Relaxed point defects in RuSi (P213)

Each is one defect in a periodic cell, named by the atoms that it adds and removes. Nearby atoms may have rearranged, and its site needn't be the most stable one. Unless it was free, the lattice is the bulk crystal's, which may come from another functional.

One interstitial Ga atom (GaRu36Si36, charge +3), loosely relaxed in r2SCAN:
73
Lattice="0 -4.7053 -9.4105 -9.4105 0 4.7053 -4.7053 9.4105 0" pbc="T T T"
Si -2.643 -2.464 -7.8
Ru -5.299 2.907 -7.57
Si -5.115 0.464 -6.628
Si -5.125 5.11 -6.633
Ru -7.592 -0.55 -6.457
Ru -2.859 -0.455 -6.504
Ru -7.651 4.064 -6.453
Si -3.943 -3.299 -6.192
Ru -6.5 -2.966 -5.259
Ru -1.807 -2.916 -5.331
Ru -11.227 1.832 -5.246
Ru -6.491 1.791 -5.208
Si -8.967 -1.95 -5.12
Si -9.024 2.768 -5.066
Si -4.323 2.837 -5.077
Ga -4.367 -1.56 -4.866
Si -11.306 -0.318 -4.295
Si -1.942 -0.347 -4.27
Si -11.389 4.274 -4.264
Si -6.685 -0.389 -4.208
Si -6.64 4.283 -4.246
Ru -8.869 -4.153 -4.134
Ru -8.86 0.592 -4.127
Ru -4.139 0.688 -4.07
Ru -4.198 5.261 -4.132
Ru -8.837 5.258 -4.042
Ru -9.911 -1.757 -2.934
Ru -9.987 2.934 -2.874
Ru -5.341 7.594 -2.935
Ru -5.336 -1.785 -2.76
Ru -5.29 2.93 -2.846
Si -7.511 -2.774 -2.73
Si -12.19 1.964 -2.733
Si -7.484 1.951 -2.721
Si -2.762 2.003 -2.734
Si -7.518 6.655 -2.696
Si -5.123 0.439 -1.873
Si -9.844 0.467 -1.92
Si -9.851 5.111 -1.853
Si -5.145 5.135 -1.904
Ru -7.652 -0.532 -1.773
Ru -12.342 4.162 -1.774
Ru -2.913 4.184 -1.766
Ru -2.919 -0.528 -1.737
Ru -7.621 4.135 -1.734
Ru -1.796 1.819 -0.56
Ru -11.203 1.844 -0.518
Ru -6.505 1.782 -0.498
Ru -11.262 6.486 -0.509
Ru -6.52 6.509 -0.525
Si -9.02 -1.93 -0.406
Si -9.009 2.782 -0.374
Si -4.332 2.807 -0.423
Si -9.015 7.452 -0.398
Si -4.342 7.465 -0.361
Si -6.72 -0.484 0.364
Si -11.383 4.289 0.442
Si -6.65 4.323 0.442
Si -6.647 9.001 0.445
Ru -8.883 0.567 0.581
Ru -4.136 0.576 0.633
Ru -8.865 5.257 0.589
Ru -4.147 5.288 0.578
Ru -9.975 2.931 1.829
Ru -5.25 2.932 1.817
Ru -10.029 7.545 1.786
Si -7.528 1.999 1.929
Si -12.246 6.613 1.961
Si -7.48 6.593 1.971
Si -5.632 0.239 2.5
Si -9.898 0.395 2.754
Si -9.822 5.125 2.807
Ru -12.443 8.828 2.912

One interstitial Ga atom (GaRu36Si36, charge +1), loosely relaxed in r2SCAN:
73
Lattice="0 -4.7053 -9.4105 -9.4105 0 4.7053 -4.7053 9.4105 0" pbc="T T T"
Si -2.624 -2.741 -7.711
Ru -5.299 2.945 -7.597
Si -5.16 0.617 -6.764
Si -5.098 5.126 -6.634
Ru -2.918 -0.575 -6.482
Ru -7.723 4.241 -6.502
Ru -7.532 -0.54 -6.388
Si -3.947 -2.987 -5.841
Ru -6.502 -3.07 -5.305
Ru -1.732 -2.935 -5.244
Ga -5.053 -1.153 -5.205
Ru -11.211 1.811 -5.237
Ru -6.532 1.874 -5.205
Si -8.955 -1.96 -5.116
Si -9.021 2.812 -5.066
Si -4.32 2.844 -5.068
Si -11.333 -0.384 -4.278
Si -1.995 -0.433 -4.262
Si -11.371 4.219 -4.264
Si -6.639 4.265 -4.255
Ru -8.844 -4.163 -4.146
Ru -8.929 0.609 -4.105
Ru -4.127 0.713 -4.067
Ru -4.147 5.235 -4.119
Si -6.807 -0.226 -4.027
Ru -8.818 5.178 -3.976
Ru -9.936 -1.801 -2.922
Ru -5.284 7.571 -2.913
Si -7.483 -2.779 -2.753
Ru -5.329 -1.757 -2.839
Ru -9.987 2.895 -2.843
Ru -5.291 2.942 -2.84
Si -12.182 1.933 -2.734
Si -7.515 1.98 -2.71
Si -2.712 1.985 -2.734
Si -7.497 6.655 -2.735
Si -9.882 0.402 -1.897
Si -5.093 0.426 -1.88
Si -5.128 5.129 -1.904
Ru -2.87 -0.557 -1.799
Ru -7.664 -0.538 -1.764
Ru -12.329 4.135 -1.773
Ru -2.891 4.161 -1.767
Si -9.833 5.099 -1.831
Ru -7.621 4.132 -1.696
Ru -1.76 1.811 -0.555
Ru -11.214 1.785 -0.522
Ru -6.53 1.764 -0.531
Ru -11.243 6.479 -0.538
Ru -6.508 6.506 -0.537
Si -9.017 7.451 -0.451
Si -8.966 -1.953 -0.371
Si -9.007 2.748 -0.379
Si -4.324 2.778 -0.45
Si -4.318 7.47 -0.392
Si -6.693 -0.458 0.397
Si -11.348 4.277 0.441
Si -6.65 8.996 0.393
Ru -4.168 0.549 0.498
Si -6.649 4.317 0.461
Ru -8.878 0.545 0.59
Ru -8.832 5.275 0.61
Ru -4.148 5.272 0.562
Ru -9.934 2.92 1.819
Ru -5.259 2.862 1.759
Ru -10.008 7.541 1.767
Si -7.522 1.962 1.936
Si -12.203 6.599 1.965
Si -7.518 6.693 1.978
Si -5.398 0.265 2.529
Si -9.857 0.372 2.769
Si -9.788 5.122 2.819
Ru -12.371 8.8 2.901

One interstitial Ga atom (GaRu36Si36, charge +2, atomic moments summing to 1 μB), loosely relaxed in r2SCAN:
73
Lattice="0 -4.7053 -9.4105 -9.4105 0 4.7053 -4.7053 9.4105 0" pbc="T T T"
Si -2.643 -2.468 -7.804
Ru -5.303 2.908 -7.57
Si -5.118 0.465 -6.627
Si -5.126 5.108 -6.631
Ru -7.591 -0.546 -6.456
Ru -2.864 -0.457 -6.501
Ru -7.652 4.069 -6.452
Si -3.951 -3.296 -6.194
Ru -6.497 -2.965 -5.277
Ru -1.81 -2.915 -5.331
Ru -11.226 1.831 -5.237
Ru -6.494 1.793 -5.207
Si -8.956 -1.95 -5.118
Si -9.023 2.77 -5.066
Si -4.326 2.834 -5.078
Ga -4.366 -1.564 -4.855
Si -1.942 -0.35 -4.267
Si -11.308 -0.321 -4.296
Si -11.387 4.275 -4.273
Si -6.685 -0.389 -4.209
Si -6.64 4.283 -4.247
Ru -8.87 -4.155 -4.13
Ru -8.861 0.594 -4.127
Ru -4.133 0.689 -4.064
Ru -4.198 5.257 -4.136
Ru -8.83 5.258 -4.037
Ru -9.909 -1.753 -2.932
Ru -9.988 2.934 -2.872
Ru -5.34 7.586 -2.939
Ru -5.291 2.932 -2.846
Si -7.514 -2.772 -2.733
Ru -5.347 -1.778 -2.75
Si -12.19 1.962 -2.734
Si -7.485 1.95 -2.72
Si -2.751 2 -2.729
Si -7.517 6.657 -2.694
Si -5.113 0.438 -1.863
Si -9.847 0.468 -1.921
Si -9.851 5.113 -1.853
Si -5.143 5.137 -1.903
Ru -7.656 -0.529 -1.772
Ru -12.342 4.158 -1.774
Ru -2.915 4.186 -1.77
Ru -2.903 -0.53 -1.736
Ru -7.62 4.135 -1.732
Ru -1.777 1.837 -0.553
Ru -11.203 1.844 -0.518
Ru -6.509 1.781 -0.499
Ru -11.268 6.484 -0.511
Ru -6.518 6.511 -0.526
Si -9.02 -1.934 -0.408
Si -9.006 2.78 -0.377
Si -4.33 2.807 -0.423
Si -9.019 7.456 -0.405
Si -4.341 7.469 -0.356
Si -6.723 -0.487 0.367
Si -11.383 4.286 0.443
Si -6.651 4.328 0.442
Si -6.65 9.012 0.447
Ru -8.887 0.563 0.58
Ru -4.149 0.586 0.638
Ru -8.864 5.26 0.583
Ru -4.149 5.287 0.58
Ru -9.967 2.929 1.821
Ru -5.254 2.938 1.811
Ru -10.032 7.529 1.78
Si -7.531 1.998 1.926
Si -12.245 6.605 1.962
Si -7.485 6.596 1.973
Si -5.631 0.228 2.495
Si -9.9 0.392 2.756
Si -9.824 5.128 2.801
Ru -12.443 8.817 2.905
